Relaxed surfaces of CaZn5 (P6/mmm)

Miller indices refer to the conventional cell with roughly a = 5.4 Å, c = 4.2 Å. A slab's termination, or an adsorbate's site, needn't be the most stable one. Unless it was free, the lattice is the bulk crystal's, which may come from another functional.

A (10-11) slab (10 Ca and 50 Zn atoms), relaxed in r2SCAN with the first 24 atoms held:
60
Lattice="6.757 0 0 2.5726 9.7768 0 0 0 30.4735" pbc="T T F"
Zn 1.767 2.202 12.661
Ca 5.145 2.202 12.661
Zn 7.478 4.646 12.661
Ca 3.053 7.091 12.661
Zn 6.432 7.091 12.661
Zn 5.386 9.535 12.661
Zn 3.053 4.199 13.691
Zn 7.718 9.087 13.691
Zn 0.721 0.308 14.207
Zn 5.386 5.197 14.207
Zn 3.053 1.307 14.722
Zn 7.718 6.195 14.722
Zn 5.386 0.859 15.752
Ca 0.961 3.303 15.752
Zn 4.339 3.303 15.752
Zn 3.293 5.747 15.752
Zn 2.247 8.192 15.752
Ca 5.626 8.192 15.752
Zn 0.961 0.411 16.782
Zn 5.626 5.3 16.782
Zn 3.293 1.41 17.297
Zn 7.958 6.298 17.297
Zn 5.626 2.408 17.812
Zn 3.534 7.296 17.812
Zn 2.551 6.853 7.692
Zn 5.021 7.874 8.068
Zn 7.164 3.078 8.162
Zn 2.618 4.24 8.294
Zn 7.379 8.712 8.36
Ca 2.696 1.155 9.349
Zn 5.893 1.121 9.379
Zn 4.874 3.491 9.442
Zn 2.887 8.563 9.501
Zn 3.962 5.963 9.599
Ca 7.209 5.96 9.614
Zn 7.19 3.022 10.701
Zn 5.142 8.044 10.654
Zn 2.792 4.055 11.028
Zn 7.485 9.023 11.047
Zn 0.52 0.292 11.539
Zn 5.136 5.02 11.656
Ca 3.547 4.433 18.822
Zn 1.172 1.945 18.858
Zn 6.892 4.409 18.864
Zn 5.909 6.859 18.867
Zn 4.855 9.296 18.889
Ca 8.171 9.264 18.879
Zn 3.496 1.549 19.834
Zn 8.156 6.349 20.013
Zn 3.767 7.387 20.27
Zn 5.91 2.526 20.503
Zn 1.494 3.532 20.886
Zn 6.035 8.302 21.147
Zn 4.808 0.622 21.84
Zn 3.804 3.044 21.882
Ca 1.327 0.683 21.958
Ca 6.082 5.322 22.032
Zn 2.859 5.392 21.964
Zn 8.45 8.078 21.965
Zn 3.999 7.478 22.73
